Relaxed structures: P63/mmc MoS2(0001) on P63/mmc WS2(0001)

7 cells of MoS2(0001) on 7 of WS2(0001), with [5-1-40] along [5-4-10]; the film is strained by −0.2% and −0.2% in the plane and +0.7% along its normal. The learned potential PET-MAD placed the film on the substrate, for up to three pairs of terminations. DFT then relaxed up to 6 Å on each side of the interface, with the rest of the substrate held and the rest of the film rigid, and the same atoms of each slab alone.

The interface (28 Mo, 112 S and 28 W atoms), relaxed in r2SCAN+rVV10:
168
Lattice="-1.5837 8.2292 0 -6.3348 -5.4861 0 0 0 60.48" pbc="T T F"
S -6.334 -1.83 6.931
S -3.166 -1.83 6.931
S -4.75 0.913 6.931
S -1.583 0.913 6.931
S -6.334 3.656 6.931
S -3.166 3.656 6.931
S -1.583 6.4 6.931
W -6.335 -3.659 8.493
W -4.752 -0.916 8.493
W -1.584 -0.916 8.493
W -6.335 1.827 8.493
W -3.168 1.827 8.493
W -4.752 4.57 8.493
W -1.584 4.57 8.493
S -6.335 -1.829 10.055
S -3.167 -1.829 10.055
S -4.751 0.914 10.055
S -1.584 0.914 10.055
S -6.335 3.657 10.055
S -3.167 3.657 10.055
S -1.584 6.4 10.055
S -6.335 -3.657 13.108
S -4.751 -0.914 13.108
S -1.584 -0.914 13.108
S -6.335 1.829 13.108
S -3.167 1.829 13.108
S -4.751 4.572 13.108
S -1.584 4.572 13.108
W -6.335 -1.829 14.67
W -3.167 -1.829 14.67
W -4.751 0.914 14.67
W -1.584 0.914 14.67
W -6.335 3.657 14.67
W -3.167 3.657 14.67
W -1.584 6.401 14.67
S -6.335 -3.657 16.232
S -4.751 -0.914 16.232
S -1.584 -0.914 16.232
S -6.335 1.829 16.232
S -3.167 1.829 16.232
S -4.751 4.572 16.232
S -1.584 4.572 16.232
S -6.335 -1.829 19.318
S -3.167 -1.829 19.318
S -4.751 0.914 19.318
S -1.584 0.914 19.318
S -6.335 3.657 19.318
S -3.167 3.657 19.318
S -1.584 6.401 19.318
W -6.335 -3.657 20.879
W -4.751 -0.914 20.879
W -1.584 -0.914 20.879
W -6.335 1.829 20.879
W -3.167 1.829 20.879
W -4.751 4.572 20.879
W -1.584 4.572 20.879
S -6.335 -1.829 22.441
S -3.167 -1.829 22.441
S -4.751 0.914 22.441
S -1.584 0.914 22.441
S -6.335 3.657 22.441
S -3.167 3.657 22.441
S -1.584 6.401 22.441
S -6.324 -3.655 25.493
S -4.743 -0.911 25.492
S -1.572 -0.917 25.493
S -6.324 1.831 25.493
S -3.153 1.832 25.493
S -4.74 4.573 25.493
S -1.573 4.574 25.496
W -6.327 -1.829 27.057
W -3.16 -1.829 27.054
W -4.739 0.919 27.053
W -1.569 0.912 27.054
W -6.324 3.659 27.055
W -3.156 3.66 27.058
W -1.571 6.4 27.058
S -6.322 -3.66 28.621
S -4.745 -0.906 28.609
S -1.577 -0.921 28.613
S -6.32 1.837 28.62
S -3.147 1.829 28.611
S -4.745 4.573 28.621
S -1.572 4.574 28.626
S -4.292 -1.338 31.913
S -1.357 -0.146 31.908
S -6.791 0.62 31.901
S -3.858 1.802 31.911
S -0.91 2.982 31.9
S -6.336 3.762 31.894
S -3.389 4.941 31.9
Mo -5.431 -2.771 33.457
Mo -2.484 -1.591 33.462
Mo -4.98 0.363 33.462
Mo -2.04 1.547 33.461
Mo -7.465 2.327 33.456
Mo -4.527 3.505 33.458
Mo -1.585 4.677 33.46
S -4.298 -1.336 35.017
S -1.355 -0.153 35.017
S -6.79 0.627 35.017
S -3.852 1.804 35.017
S -0.905 2.978 35.017
S -6.337 3.762 35.014
S -3.394 4.938 35.017
S -5.434 -2.761 38.114
S -2.492 -1.585 38.114
S -4.981 0.374 38.114
S -2.04 1.549 38.114
S -7.47 2.333 38.114
S -4.529 3.509 38.114
S -1.587 4.684 38.114
Mo -4.303 -1.324 39.672
Mo -1.362 -0.148 39.672
Mo -6.792 0.635 39.672
Mo -3.851 1.811 39.672
Mo -0.909 2.987 39.672
Mo -6.339 3.77 39.672
Mo -3.398 4.946 39.672
S -5.434 -2.761 41.229
S -2.493 -1.585 41.229
S -4.981 0.374 41.229
S -2.04 1.55 41.229
S -7.47 2.334 41.229
S -4.529 3.509 41.229
S -1.588 4.685 41.229
S -4.306 -1.321 44.361
S -1.365 -0.145 44.361
S -6.794 0.639 44.361
S -3.853 1.814 44.361
S -0.912 2.99 44.361
S -6.342 3.774 44.361
S -3.401 4.949 44.361
Mo -5.436 -2.758 45.919
Mo -2.495 -1.583 45.919
Mo -4.984 0.377 45.919
Mo -2.042 1.553 45.919
Mo -7.472 2.336 45.919
Mo -4.531 3.512 45.919
Mo -1.59 4.687 45.919
S -4.305 -1.321 47.477
S -1.364 -0.146 47.477
S -6.794 0.638 47.477
S -3.852 1.814 47.477
S -0.911 2.989 47.477
S -6.341 3.773 47.477
S -3.4 4.948 47.477
S -5.439 -2.757 50.529
S -2.498 -1.582 50.529
S -4.986 0.378 50.529
S -2.045 1.553 50.529
S -7.475 2.337 50.529
S -4.534 3.513 50.529
S -1.593 4.688 50.529
Mo -4.309 -1.322 52.086
Mo -1.367 -0.146 52.086
Mo -6.797 0.637 52.086
Mo -3.856 1.813 52.086
Mo -0.915 2.989 52.086
Mo -6.345 3.772 52.086
Mo -3.404 4.948 52.086
S -5.438 -2.758 53.643
S -2.497 -1.582 53.643
S -4.986 0.377 53.643
S -2.045 1.553 53.643
S -7.475 2.337 53.643
S -4.534 3.512 53.643
S -1.592 4.688 53.643

The strained slab of P63/mmc MoS2(0001) alone (28 Mo and 56 S atoms), relaxed in r2SCAN+rVV10:
84
Lattice="-1.5837 8.2292 0 -6.3348 -5.4861 0 0 0 35.84" pbc="T T F"
S -4.301 -1.324 7.074
S -1.36 -0.148 7.074
S -6.789 0.636 7.074
S -3.848 1.811 7.074
S -0.907 2.987 7.074
S -6.337 3.77 7.074
S -3.396 4.946 7.074
Mo -5.433 -2.761 8.631
Mo -2.491 -1.586 8.631
Mo -4.98 0.374 8.631
Mo -2.039 1.549 8.631
Mo -7.469 2.333 8.631
Mo -4.528 3.509 8.631
Mo -1.587 4.684 8.631
S -4.302 -1.322 10.188
S -1.361 -0.146 10.187
S -6.791 0.637 10.188
S -3.849 1.813 10.188
S -0.908 2.988 10.188
S -6.339 3.772 10.188
S -3.397 4.948 10.188
S -5.434 -2.761 13.237
S -2.492 -1.585 13.237
S -4.981 0.374 13.237
S -2.04 1.55 13.237
S -7.47 2.333 13.237
S -4.529 3.509 13.237
S -1.587 4.685 13.237
Mo -4.303 -1.324 14.795
Mo -1.362 -0.148 14.795
Mo -6.792 0.636 14.795
Mo -3.851 1.811 14.795
Mo -0.909 2.987 14.795
Mo -6.339 3.771 14.795
Mo -3.398 4.946 14.795
S -5.434 -2.76 16.352
S -2.493 -1.585 16.352
S -4.981 0.374 16.352
S -2.04 1.55 16.352
S -7.47 2.334 16.352
S -4.529 3.509 16.352
S -1.588 4.685 16.352
S -4.306 -1.321 19.484
S -1.365 -0.145 19.484
S -6.794 0.639 19.484
S -3.853 1.814 19.484
S -0.912 2.99 19.484
S -6.342 3.774 19.484
S -3.401 4.949 19.484
Mo -5.436 -2.758 21.041
Mo -2.495 -1.582 21.041
Mo -4.984 0.377 21.041
Mo -2.042 1.553 21.041
Mo -7.472 2.336 21.041
Mo -4.531 3.512 21.041
Mo -1.59 4.688 21.041
S -4.305 -1.321 22.6
S -1.364 -0.146 22.6
S -6.793 0.638 22.6
S -3.852 1.814 22.6
S -0.911 2.989 22.6
S -6.341 3.773 22.6
S -3.4 4.949 22.6
S -5.439 -2.757 25.652
S -2.498 -1.581 25.652
S -4.986 0.378 25.652
S -2.045 1.554 25.652
S -7.475 2.337 25.652
S -4.534 3.513 25.652
S -1.593 4.688 25.652
Mo -4.309 -1.322 27.209
Mo -1.367 -0.146 27.209
Mo -6.797 0.637 27.209
Mo -3.856 1.813 27.209
Mo -0.915 2.989 27.209
Mo -6.345 3.772 27.209
Mo -3.404 4.948 27.209
S -5.438 -2.758 28.766
S -2.497 -1.582 28.766
S -4.986 0.377 28.766
S -2.045 1.553 28.766
S -7.475 2.337 28.766
S -4.534 3.512 28.766
S -1.592 4.688 28.766
